Relaxed structures from a DFT study of an O vacancy holding one H in amorphous In-Ga-Zn oxide (In:Ga:Zn = 5:1:3)

They can include metastable forms and reference structures, such as a clean host or a free molecule. Learned potentials proposed many of the starting structures, and made any amorphous part.

A periodic cell (Ga8HIn40O95Zn24, charge +1), relaxed in r2SCAN:
168
Lattice="13.0195 0 0 0 13.0195 0 0 0 13.0195" pbc="T T T"
O 5.509 0.567 0.081
O 10.813 10.474 0.091
In 12.844 6.377 0.162
O 0.527 8.47 0.217
In 1.269 1.141 0.256
In 2.752 8.937 0.31
O 9.539 2.313 0.549
O 12.206 0.563 0.608
O 11.075 7.234 0.634
In 8.942 7.3 0.589
O 6.958 7.98 0.608
In 3.883 12.355 0.624
In 11.598 2.76 0.75
In 7.889 3.702 0.764
O 3.932 5.161 0.813
Ga 6.261 9.647 0.92
O 2.475 10.905 0.862
In 2.041 4.266 1.006
In 5.161 6.926 1.062
O 5.878 3.14 1.15
In 11.789 9.126 1.42
Zn 9.076 0.634 1.499
O 0.587 2.795 1.475
Zn 9.343 10.81 1.503
O 4.711 8.983 1.697
O 7.375 10.932 1.685
O 2.391 0.648 2.008
Zn 5.733 1.222 1.959
O 0.675 5.82 2.012
O 9.624 8.963 2.061
Zn 12.114 12.714 2.358
O 11.035 3.818 2.486
O 2.173 8.633 2.497
Zn 1.625 10.666 2.563
O 12.711 10.845 2.581
O 10.139 12.363 2.55
O 4.846 12.498 2.636
O 7.55 0.675 2.7
In 4.745 4.104 2.666
O 8.861 6.253 2.681
O 7.922 3.867 2.828
O 5.631 5.972 2.796
O 2.659 3.644 2.961
Ga 1.638 1.981 3.249
Zn 0.9 7.542 3.322
Ga 9.607 4.481 3.447
O 12.038 8.322 3.43
In 12.538 4.886 3.46
In 6.566 11.695 3.512
O 0.075 0.896 3.565
O 5.385 2.274 3.593
In 3.885 9.127 3.639
Zn 7.25 5.83 3.692
In 10.023 7.678 3.687
Zn 3.279 12.74 3.819
In 7.508 2.198 4.119
O 2.692 10.92 4.187
O 10.813 5.697 4.385
O 5.653 10.043 4.384
Zn 9.598 12.225 4.39
O 0.566 3.454 4.566
In 12.351 10.181 4.589
O 2.746 1.353 4.783
O 0.836 6.281 4.787
O 9.183 3.318 4.948
O 4.284 4.466 4.95
In 2.293 4.811 4.867
O 4.255 7.612 5.103
O 7.776 12.376 5.122
Ga 12.78 0.548 5.3
O 10.419 10.653 5.266
O 10.869 0.562 5.539
In 4.574 2.405 5.514
O 9.138 7.892 5.538
O 0.864 9.134 5.489
O 6.995 5.596 5.589
O 0.104 11.837 5.78
Zn 5.055 5.987 5.947
O 6.649 2.418 5.984
Zn 10.333 2.32 6.144
In 5.298 9.054 6.215
Zn 10.757 5.722 6.298
Ga 0.214 3.435 6.43
Zn 0.522 7.497 6.396
In 1.917 10.679 6.428
O 0.396 1.614 6.7
O 11.509 3.891 6.787
In 7.783 3.963 6.761
Zn 7.975 6.912 6.792
O 3.239 12.274 6.779
O 1.647 4.455 6.884
Ga 7.325 12.091 6.904
In 10.216 8.855 6.967
In 10.9 11.995 6.996
O 11.666 7.214 7.161
In 2.316 0.971 7.295
O 3.563 9.585 7.329
O 6.263 10.626 7.273
O 3.833 2.345 7.426
O 9.18 5.399 7.439
O 6.377 7.761 7.442
O 11.622 10.107 7.601
O 9.228 2.515 7.724
O 6.35 0.308 7.844
O 4.537 5.429 7.827
O 8.939 11.844 7.826
Zn 4.49 11.342 7.935
O 1.253 7.492 8.226
Zn 7.656 1.634 8.433
O 8.86 8.421 8.511
In 2.099 5.515 8.623
O 11.994 12.724 8.569
O 6.827 3.49 8.72
In 10.383 4.074 8.738
Zn 7.033 9.36 8.683
O 1.459 10.613 8.727
In 4.708 3.56 8.921
H 11.939 2.918 9.135
In 5.383 6.866 9.157
In 12.302 7.102 9.218
In 2.796 8.818 9.214
O 1.669 0.701 9.314
In 12.397 10.796 9.351
O 0.136 5.239 9.528
O 5.086 8.894 9.615
Zn 5.663 0.24 9.686
In 12.521 1.285 9.741
Ga 8.672 11.79 9.718
O 4.354 11.783 9.84
O 2.799 3.972 9.916
O 10.445 6.091 9.922
O 7.319 6.357 9.87
O 3.307 6.788 9.851
Ga 8.935 7.256 9.952
O 7.889 0.461 10.081
O 7.311 10.653 10.113
O 4.717 1.824 10.307
O 12.105 8.842 10.401
O 10.283 11.187 10.424
In 2.224 11.774 10.412
O 9.394 3.602 10.521
In 7.376 4.43 10.614
In 2.603 2 10.718
Zn 5.454 10.353 10.8
O 5.256 4.582 11.02
O 10.947 1.04 11.118
Zn 0.303 4.162 11.097
O 2.372 9.682 11.169
O 0.076 11.52 11.243
O 0.557 2.238 11.394
Zn 10.337 9.478 11.371
In 8.997 1.609 11.487
In 3.486 5.614 11.63
O 9.135 8.075 11.579
Zn 10.209 5.039 11.675
Zn 0.45 9.579 11.663
O 7.267 2.768 11.927
O 2.611 0.092 12.004
In 11.219 12.291 12.134
In 5.141 2.611 12.281
O 1.444 5.373 12.264
O 11.85 4.481 12.49
O 3.953 7.502 12.496
O 3.021 2.737 12.716
O 8.534 5.358 12.681
O 5.567 10.846 12.671
O 8.81 12.754 12.771
Zn 6.971 12.262 12.859

A periodic cell (Ga8HIn40O95Zn24, charge +1), relaxed in HSE06:
168
Lattice="13.0195 0 0 0 13.0195 0 0 0 13.0195" pbc="T T T"
O 10.811 10.482 0.088
O 5.445 0.55 0.173
In 1.173 1.175 0.162
In 12.841 6.376 0.177
O 0.53 8.471 0.219
In 2.76 8.935 0.316
O 9.524 2.33 0.536
O 12.164 0.56 0.586
In 8.954 7.298 0.587
O 11.082 7.257 0.62
O 6.972 7.955 0.63
In 11.549 2.812 0.738
In 7.865 3.702 0.749
In 3.769 12.47 0.754
O 3.882 5.175 0.86
Ga 6.28 9.63 0.911
O 2.529 10.886 0.897
In 2.017 4.239 0.997
O 5.863 3.155 1.14
In 5.16 6.926 1.062
O 0.522 2.83 1.324
In 11.79 9.139 1.41
Zn 9.066 0.644 1.502
Zn 9.345 10.818 1.52
O 4.735 8.965 1.7
O 7.367 10.918 1.725
O 2.36 0.69 1.836
Zn 5.718 1.228 2.026
O 0.65 5.799 2.019
O 9.64 8.969 2.062
Zn 12.142 12.729 2.344
O 11.027 3.835 2.489
O 2.194 8.603 2.487
O 10.153 12.382 2.545
In 4.705 4.123 2.641
Zn 1.656 10.644 2.586
O 12.739 10.856 2.582
O 7.553 0.713 2.724
O 8.877 6.278 2.706
O 7.935 3.903 2.802
O 5.611 5.97 2.788
O 4.808 12.543 2.817
O 2.617 3.561 2.95
Ga 1.808 1.827 3.232
Zn 0.892 7.515 3.286
Ga 9.611 4.52 3.439
O 12.05 8.344 3.407
In 12.536 4.862 3.473
In 6.561 11.675 3.527
O 0.175 0.888 3.561
O 5.399 2.361 3.597
In 3.901 9.068 3.632
Zn 7.238 5.838 3.667
In 10.049 7.695 3.686
In 7.513 2.263 4.093
O 2.683 10.798 4.245
Zn 3.465 12.54 4.309
O 10.834 5.713 4.386
O 5.618 10.046 4.401
Zn 9.611 12.231 4.383
O 0.516 3.485 4.636
In 12.365 10.201 4.574
O 2.838 1.314 4.783
O 0.864 6.29 4.78
O 9.182 3.35 4.929
O 4.228 4.48 4.935
In 2.243 4.766 4.882
O 4.262 7.614 5.121
O 7.787 12.325 5.11
Ga 12.816 0.569 5.295
O 10.459 10.684 5.258
O 10.913 0.591 5.537
In 4.604 2.456 5.513
O 9.186 7.914 5.539
O 6.986 5.597 5.574
O 0.792 9.142 5.556
O 0.127 11.854 5.775
Zn 5.043 5.977 5.938
O 6.664 2.438 5.962
Zn 10.324 2.342 6.126
In 5.277 9.056 6.224
Zn 10.758 5.717 6.3
Zn 0.537 7.466 6.404
Ga 0.206 3.444 6.487
In 1.87 10.638 6.49
O 3.252 12.27 6.646
O 0.455 1.62 6.695
Zn 7.973 6.929 6.744
O 11.499 3.894 6.832
In 7.77 3.979 6.759
O 1.637 4.475 6.916
Ga 7.339 12.08 6.892
In 10.249 8.829 6.997
In 10.917 12.004 6.977
O 11.677 7.199 7.185
O 6.258 10.629 7.246
In 2.351 0.956 7.31
O 3.551 9.594 7.346
O 3.854 2.333 7.411
O 9.163 5.404 7.423
O 6.384 7.776 7.433
O 11.593 10.129 7.625
O 9.207 2.533 7.701
O 6.355 0.3 7.818
O 4.579 5.423 7.83
O 8.957 11.878 7.807
Zn 4.486 11.346 7.899
O 1.271 7.496 8.247
Zn 7.653 1.633 8.421
O 8.871 8.403 8.507
Zn 7.049 9.358 8.645
O 11.999 12.726 8.56
O 6.81 3.488 8.712
In 10.335 4.076 8.732
In 2.09 5.521 8.651
O 1.462 10.629 8.731
In 4.701 3.56 8.919
H 11.922 2.923 9.122
In 5.395 6.864 9.145
In 12.307 7.098 9.226
In 2.819 8.804 9.235
O 1.699 0.681 9.294
In 12.398 10.807 9.352
O 0.149 5.262 9.547
O 5.072 8.875 9.609
Zn 5.659 0.239 9.658
In 12.493 1.291 9.716
Ga 8.681 11.803 9.694
O 4.346 11.78 9.799
O 2.806 3.954 9.88
O 10.435 6.079 9.898
O 7.31 6.339 9.881
O 3.328 6.766 9.858
Ga 8.926 7.24 9.945
O 7.318 10.664 10.045
O 7.898 0.468 10.064
O 4.724 1.817 10.308
O 12.108 8.84 10.383
O 10.275 11.191 10.425
In 2.235 11.77 10.425
O 9.361 3.599 10.511
In 7.345 4.408 10.604
In 2.611 1.993 10.692
Zn 5.484 10.352 10.771
O 5.243 4.57 11.042
O 10.925 1.022 11.096
Zn 0.291 4.174 11.111
O 2.371 9.68 11.163
O 0.069 11.507 11.236
O 0.552 2.238 11.314
Zn 10.334 9.476 11.365
In 8.983 1.597 11.49
In 3.481 5.598 11.644
O 9.143 8.059 11.57
Zn 0.451 9.561 11.65
Zn 10.179 5.047 11.654
O 7.252 2.756 11.924
O 2.572 0.104 11.994
In 11.215 12.286 12.119
In 5.13 2.593 12.288
O 1.44 5.382 12.272
O 11.825 4.517 12.47
O 3.936 7.481 12.517
O 3.029 2.788 12.647
O 5.648 10.796 12.637
O 8.534 5.357 12.703
O 8.761 12.78 12.781
Zn 6.929 12.261 12.898

A periodic cell (Ga8HIn40O95Zn24, net moment 1 μB), relaxed in r2SCAN:
168
Lattice="13.0195 0 0 0 13.0195 0 0 0 13.0195" pbc="T T T"
O 5.481 0.568 0.105
O 10.791 10.496 0.097
In 1.274 1.165 0.22
In 12.824 6.361 0.158
O 0.525 8.439 0.241
In 2.758 8.925 0.299
O 12.159 0.602 0.52
O 11.045 7.259 0.516
O 9.558 2.312 0.588
In 8.915 7.304 0.594
O 6.937 7.973 0.62
In 3.831 12.395 0.669
In 7.85 3.685 0.778
O 3.909 5.167 0.805
In 11.602 2.794 0.854
Ga 6.237 9.642 0.909
O 2.473 10.887 0.861
In 2.025 4.278 0.988
In 5.149 6.909 1.04
O 5.843 3.138 1.146
In 11.759 9.117 1.39
Zn 9.065 0.615 1.527
O 0.595 2.79 1.459
Zn 9.317 10.792 1.498
O 4.69 8.967 1.685
O 7.351 10.922 1.689
O 2.391 0.66 1.993
Zn 5.728 1.223 1.976
O 0.607 5.769 2.009
O 9.605 8.94 2.055
Zn 12.087 12.67 2.258
O 2.168 8.619 2.481
O 12.696 10.822 2.547
O 11.059 3.79 2.588
Zn 1.61 10.65 2.552
O 10.126 12.332 2.551
O 7.543 0.673 2.717
In 4.73 4.101 2.668
O 8.885 6.236 2.675
O 4.831 12.497 2.661
O 7.934 3.852 2.837
O 5.643 5.958 2.771
O 2.655 3.662 2.931
Zn 0.867 7.499 3.211
Ga 1.635 2.008 3.272
O 0.045 0.887 3.432
O 12.018 8.298 3.379
Ga 9.61 4.479 3.49
In 6.55 11.687 3.519
O 5.405 2.281 3.597
In 12.562 4.841 3.587
In 3.862 9.11 3.637
Zn 7.26 5.81 3.667
In 10.01 7.671 3.709
Zn 3.257 12.73 3.842
In 7.524 2.19 4.147
O 2.66 10.908 4.185
O 10.801 5.7 4.434
O 5.63 10.029 4.371
Zn 9.582 12.201 4.404
In 12.333 10.121 4.556
O 0.648 3.419 4.659
O 0.812 6.318 4.713
O 2.769 1.365 4.754
In 2.286 4.85 4.848
O 4.276 4.459 4.932
O 9.203 3.308 4.964
Ga 12.709 0.505 5.141
O 4.27 7.585 5.084
O 7.75 12.366 5.128
O 10.41 10.609 5.257
O 10.803 0.547 5.488
In 4.574 2.404 5.509
O 9.093 7.95 5.526
O 0.823 9.111 5.537
O 7.034 5.583 5.561
O 0.013 11.802 5.713
Zn 5.091 5.962 5.909
O 6.645 2.429 5.994
Zn 10.416 2.355 6.153
In 5.29 9.043 6.201
Zn 10.811 5.67 6.351
Zn 0.537 7.429 6.409
In 1.84 10.691 6.444
O 0.32 1.467 6.522
Ga 0.375 3.377 6.756
In 7.784 3.958 6.794
O 1.589 4.819 6.806
Zn 7.993 6.9 6.762
O 3.136 12.307 6.809
O 11.593 3.871 6.877
Ga 7.332 12.072 6.917
In 10.188 8.905 6.958
In 10.963 12.01 6.97
O 11.629 7.238 7.157
In 2.247 1.069 7.35
O 3.511 9.539 7.287
O 6.188 10.667 7.26
O 6.433 7.816 7.422
O 3.93 2.286 7.453
O 9.186 5.411 7.453
O 11.616 10.129 7.632
O 9.253 2.566 7.692
O 4.795 5.392 7.791
O 8.971 11.714 7.752
O 6.483 0.331 7.923
Zn 4.368 11.263 7.899
O 1.169 7.465 8.295
O 1.088 2.812 8.433
Zn 7.766 1.653 8.529
O 8.874 8.472 8.544
In 1.929 5.427 8.73
Zn 7.041 9.407 8.659
O 1.43 10.559 8.736
O 11.892 12.766 8.674
O 6.881 3.458 8.786
In 10.38 4.081 8.779
In 4.756 3.599 8.912
In 5.407 6.901 9.115
In 12.217 7.127 9.221
In 2.746 8.77 9.193
In 12.809 1.442 9.341
Zn 5.286 0.314 9.382
O 1.8 0.481 9.383
In 12.397 10.802 9.379
H 11.469 2.687 9.497
O 12.996 5.238 9.609
O 5.094 8.917 9.589
Ga 8.759 11.777 9.649
O 3.324 6.759 9.763
O 4.309 11.728 9.803
O 7.301 6.354 9.89
O 8.44 0.539 9.971
O 2.919 4.087 10.024
O 10.376 6.11 9.964
Ga 8.887 7.289 9.968
O 7.335 10.731 10.069
O 4.65 1.853 10.278
O 12.062 8.836 10.434
O 10.331 11.172 10.436
In 2.22 11.712 10.484
In 2.529 2.064 10.63
O 9.401 3.591 10.606
In 7.384 4.427 10.672
Zn 5.493 10.388 10.762
Zn 0.204 4.111 11.136
O 5.308 4.549 11.121
O 2.347 9.623 11.174
O 0.47 2.178 11.327
O 0.071 11.463 11.293
Zn 10.337 9.454 11.408
In 9.051 1.624 11.578
In 3.495 5.604 11.598
O 9.052 8.122 11.594
Zn 10.19 5.079 11.711
Zn 0.428 9.523 11.676
O 2.617 0.083 12.032
O 7.266 2.697 11.955
In 11.221 12.303 12.081
O 1.411 5.361 12.237
In 5.108 2.591 12.272
O 11.804 4.468 12.545
O 3.953 7.49 12.463
O 5.57 10.83 12.647
O 2.965 2.734 12.668
O 8.491 5.351 12.702
O 8.768 12.768 12.792
Zn 6.93 12.261 12.867

A periodic cell (Ga8HIn40O95Zn24, net moment 1 μB), relaxed in HSE06:
168
Lattice="13.0195 0 0 0 13.0195 0 0 0 13.0195" pbc="T T T"
In 1.197 1.197 0.114
O 10.793 10.504 0.089
O 5.416 0.545 0.193
In 12.821 6.358 0.163
O 0.526 8.444 0.234
In 2.765 8.922 0.303
O 12.132 0.599 0.504
O 11.057 7.272 0.519
O 9.536 2.325 0.581
In 8.932 7.296 0.583
O 6.953 7.939 0.633
In 11.555 2.834 0.834
In 7.822 3.683 0.766
In 3.73 12.483 0.776
O 3.858 5.174 0.861
Ga 6.262 9.615 0.903
O 2.529 10.867 0.898
In 1.996 4.254 0.988
In 5.149 6.901 1.039
O 5.823 3.147 1.144
O 0.535 2.815 1.309
In 11.761 9.13 1.376
Zn 9.049 0.624 1.539
Zn 9.319 10.803 1.51
O 4.717 8.942 1.687
O 7.338 10.902 1.733
O 2.345 0.708 1.829
Zn 5.698 1.224 2.044
O 0.583 5.75 2.008
O 9.618 8.946 2.048
Zn 12.115 12.691 2.253
O 2.19 8.591 2.466
O 11.066 3.797 2.592
In 4.678 4.12 2.645
Zn 1.639 10.629 2.576
O 12.722 10.834 2.55
O 10.139 12.35 2.551
O 7.534 0.706 2.745
O 8.904 6.252 2.689
O 7.954 3.881 2.811
O 5.628 5.951 2.762
O 4.779 12.542 2.843
O 2.599 3.577 2.933
Ga 1.793 1.846 3.227
Zn 0.861 7.482 3.172
O 0.132 0.888 3.442
O 12.027 8.321 3.355
Ga 9.624 4.503 3.479
In 6.534 11.671 3.533
O 5.411 2.369 3.6
In 12.567 4.828 3.599
Zn 7.255 5.809 3.638
In 3.879 9.053 3.626
In 10.036 7.679 3.694
In 7.524 2.254 4.122
O 2.649 10.781 4.246
O 10.822 5.708 4.434
O 5.593 10.033 4.389
Zn 9.597 12.2 4.404
Zn 3.423 12.531 4.351
In 12.345 10.135 4.543
O 0.838 6.329 4.69
O 2.841 1.329 4.756
O 0.589 3.478 4.776
O 9.202 3.329 4.945
O 4.22 4.479 4.92
In 2.24 4.825 4.889
Ga 12.744 0.519 5.147
O 4.274 7.59 5.101
O 7.759 12.313 5.116
O 10.444 10.624 5.259
O 10.841 0.56 5.486
In 4.596 2.456 5.501
O 7.03 5.582 5.543
O 9.152 7.954 5.521
O 0.745 9.106 5.603
O 0.034 11.807 5.707
Zn 5.088 5.958 5.898
O 6.652 2.451 5.971
Zn 10.401 2.365 6.141
In 5.267 9.046 6.21
Zn 10.806 5.659 6.356
Zn 0.56 7.383 6.424
O 0.366 1.468 6.525
In 1.795 10.64 6.502
Zn 7.996 6.915 6.719
O 3.156 12.301 6.66
Ga 0.36 3.412 6.775
In 7.77 3.97 6.792
O 1.547 4.903 6.847
O 11.568 3.865 6.923
Ga 7.339 12.07 6.905
In 10.238 8.869 6.97
In 10.972 12.013 6.957
O 11.647 7.212 7.186
O 6.189 10.668 7.232
In 2.269 1.066 7.327
O 3.501 9.55 7.304
O 3.921 2.305 7.422
O 9.166 5.405 7.441
O 6.433 7.823 7.405
O 9.222 2.566 7.673
O 11.586 10.151 7.662
O 8.982 11.776 7.744
O 4.824 5.39 7.791
O 6.462 0.327 7.89
Zn 4.37 11.278 7.86
O 1.19 7.503 8.33
O 1.091 2.826 8.421
Zn 7.748 1.647 8.517
O 8.889 8.434 8.519
Zn 7.065 9.397 8.613
O 1.435 10.59 8.736
O 11.908 12.778 8.654
O 6.86 3.459 8.78
In 10.33 4.06 8.774
In 1.941 5.464 8.759
In 4.748 3.598 8.896
In 5.422 6.898 9.105
In 12.233 7.13 9.234
In 2.777 8.768 9.217
O 1.843 0.489 9.339
In 12.819 1.456 9.29
Zn 5.319 0.31 9.404
In 12.4 10.824 9.38
H 11.464 2.7 9.502
O 5.082 8.899 9.573
Ga 8.76 11.794 9.635
O 0.026 5.288 9.652
O 3.353 6.752 9.779
O 4.315 11.726 9.762
O 10.377 6.086 9.936
O 7.297 6.338 9.899
O 8.369 0.534 9.988
O 2.943 4.088 9.994
Ga 8.891 7.263 9.951
O 7.353 10.716 10.004
O 4.663 1.856 10.275
O 12.066 8.847 10.418
O 10.324 11.191 10.433
In 2.237 11.726 10.479
In 2.543 2.075 10.593
O 9.355 3.575 10.594
In 7.352 4.409 10.671
Zn 5.526 10.378 10.727
Zn 0.197 4.117 11.145
O 5.302 4.549 11.168
O 2.357 9.637 11.167
O 0.479 2.176 11.252
O 0.071 11.467 11.279
Zn 10.335 9.461 11.394
In 9.017 1.601 11.588
In 3.486 5.583 11.609
O 9.076 8.098 11.575
Zn 10.16 5.066 11.684
Zn 0.437 9.521 11.659
O 2.59 0.084 12.019
O 7.241 2.685 11.96
In 11.225 12.304 12.071
In 5.091 2.579 12.286
O 1.411 5.363 12.251
O 11.781 4.494 12.522
O 3.929 7.461 12.489
O 2.97 2.769 12.606
O 5.656 10.766 12.608
O 8.49 5.342 12.716
O 8.707 12.783 12.82
Zn 6.881 12.257 12.913

A periodic cell (Ga8HIn40O95Zn24, charge -1), relaxed in r2SCAN:
168
Lattice="13.0195 0 0 0 13.0195 0 0 0 13.0195" pbc="T T T"
O 5.519 0.559 0.06
O 10.871 10.506 0.109
In 1.275 1.139 0.24
In 12.851 6.355 0.194
O 0.55 8.458 0.22
In 2.748 8.932 0.301
O 12.222 0.567 0.618
O 9.566 2.321 0.577
In 8.959 7.34 0.619
O 11.092 7.282 0.569
In 3.877 12.366 0.627
In 7.93 3.734 0.737
O 6.945 7.95 0.719
In 11.615 2.775 0.828
O 3.984 5.128 0.75
Ga 6.264 9.633 0.94
O 2.478 10.897 0.868
In 2.072 4.256 1.017
In 5.136 6.916 1.032
O 5.927 3.121 1.134
In 11.804 9.122 1.435
Zn 9.069 0.631 1.481
O 0.621 2.777 1.496
Zn 9.361 10.809 1.472
O 4.684 8.984 1.675
O 7.389 10.915 1.688
Zn 5.767 1.209 1.935
O 2.418 0.643 1.989
O 0.643 5.802 2.07
O 9.66 8.981 2.094
Zn 12.123 12.685 2.346
O 2.17 8.611 2.502
O 10.145 12.369 2.515
O 11.043 3.853 2.558
In 4.787 4.089 2.636
Zn 1.628 10.646 2.569
O 12.721 10.819 2.601
O 4.871 12.489 2.625
O 7.566 0.682 2.71
O 8.891 6.303 2.7
O 7.926 3.925 2.801
O 5.558 5.999 2.798
O 2.736 3.645 2.92
Ga 1.653 1.999 3.239
Zn 0.9 7.528 3.347
O 12.042 8.292 3.442
Ga 9.602 4.541 3.495
In 6.585 11.687 3.51
O 0.109 0.856 3.551
O 5.402 2.264 3.577
In 12.5 4.929 3.595
Zn 7.229 5.852 3.592
In 3.889 9.105 3.627
In 10.013 7.72 3.777
Zn 3.295 12.734 3.799
In 7.499 2.241 4.098
O 2.719 10.907 4.175
O 5.666 10.019 4.359
Zn 9.61 12.222 4.354
O 0.696 3.427 4.472
O 10.757 5.744 4.516
In 12.345 10.135 4.617
O 2.797 1.348 4.75
In 2.322 4.835 4.848
O 0.829 6.267 4.826
O 9.147 3.32 4.918
O 4.288 4.447 4.946
O 4.235 7.607 5.104
O 7.786 12.363 5.117
O 10.438 10.688 5.215
Ga 12.812 0.467 5.277
O 10.903 0.492 5.492
In 4.596 2.402 5.509
O 6.924 5.56 5.458
O 9.001 8.147 5.52
O 0.894 9.086 5.468
O 0.157 11.773 5.768
Zn 5.048 5.972 5.93
Zn 10.328 2.25 6.006
O 6.664 2.456 5.986
In 5.308 9.05 6.2
Ga 0.308 3.328 6.333
O 11.582 3.702 6.392
Zn 0.465 7.503 6.439
In 1.943 10.644 6.408
O 0.495 1.525 6.635
Zn 10.765 5.519 6.556
Zn 7.873 6.931 6.552
O 3.283 12.236 6.745
In 7.838 4.003 6.763
O 1.65 4.432 6.877
Ga 7.331 12.094 6.9
In 10.884 11.942 6.98
In 10.125 8.745 7.118
O 11.629 7.201 7.189
In 2.38 0.922 7.317
O 9 5.591 7.327
O 3.576 9.555 7.33
O 6.255 10.634 7.252
O 3.855 2.339 7.424
O 6.391 7.778 7.424
O 9.259 2.474 7.636
O 11.586 10.042 7.562
O 6.355 0.313 7.832
O 4.586 5.415 7.814
O 8.935 11.849 7.828
Zn 4.495 11.319 7.95
O 1.231 7.466 8.234
Zn 7.677 1.643 8.39
H 11.132 5.094 8.457
O 12.022 12.664 8.533
In 2.091 5.503 8.632
O 6.866 3.491 8.707
O 8.831 8.646 8.743
Zn 6.995 9.436 8.724
O 1.467 10.583 8.696
In 10.809 3.419 8.826
In 4.75 3.547 8.922
In 5.418 6.868 9.136
In 2.767 8.786 9.196
O 1.701 0.67 9.308
In 12.193 7.01 9.276
In 12.397 10.757 9.312
In 12.496 1.379 9.595
O 5.126 8.902 9.61
Zn 5.737 0.182 9.703
Ga 8.692 11.825 9.728
O 0.294 5.355 9.761
O 3.347 6.78 9.823
O 4.328 11.783 9.836
O 2.842 3.956 9.908
O 7.296 6.433 9.996
O 7.949 0.526 10.051
O 7.182 10.873 10.091
Ga 8.837 7.446 10.163
O 4.756 1.788 10.293
O 10.409 6.494 10.313
O 12.11 8.867 10.393
O 10.283 11.193 10.427
In 2.203 11.766 10.398
O 9.465 3.594 10.511
In 7.471 4.446 10.548
In 2.633 1.973 10.711
Zn 5.385 10.349 10.827
O 5.301 4.567 10.984
O 10.979 1.024 11.106
Zn 0.321 4.104 11.174
O 2.387 9.668 11.152
O 0.105 11.485 11.221
O 0.599 2.195 11.405
Zn 10.399 9.472 11.398
In 9.045 1.629 11.494
Zn 10.258 5.068 11.623
In 3.5 5.577 11.597
Zn 0.458 9.548 11.65
O 8.907 8.392 11.755
O 7.312 2.805 11.907
O 2.622 0.069 12.004
In 11.284 12.294 12.101
In 5.187 2.624 12.249
O 1.476 5.355 12.329
O 11.858 4.463 12.544
O 3.932 7.49 12.469
O 3.067 2.729 12.699
O 8.584 5.397 12.693
O 5.559 10.826 12.689
Zn 6.966 12.241 12.805
O 8.784 12.768 12.757
